Relaxed point defects in Re2W4B3 (I4/mcm)

Each is one defect in a periodic cell, named by the atoms that it adds and removes. Nearby atoms may have rearranged, and its site needn't be the most stable one. Unless it was free, the lattice is the bulk crystal's, which may come from another functional.

One interstitial H atom (B6HRe4W8), relaxed in r2SCAN with the lattice free:
19
Lattice="-5.5551 0 0 -5.5551 -5.5551 0 13.8877 13.8877 7.0681" pbc="T T T"
Re -6.48 -3.702 0.021
Re -4.639 -1.861 0.021
B -2.782 -2.781 1.086
B -0.004 -0.004 1.086
W -3.716 -0.938 2.339
W -1.848 0.93 2.339
W 0.968 1.801 2.316
W -0.977 3.746 2.316
H -0.004 2.774 3.538
B 2.773 2.774 3.538
B 5.551 5.551 3.538
W 3.707 4.617 4.738
W 1.839 6.485 4.738
W 4.578 7.356 4.761
W 6.523 9.301 4.761
B 8.328 8.329 5.991
B 11.106 11.106 5.991
Re 4.63 9.25 7.056
Re 12.027 12.963 7.056
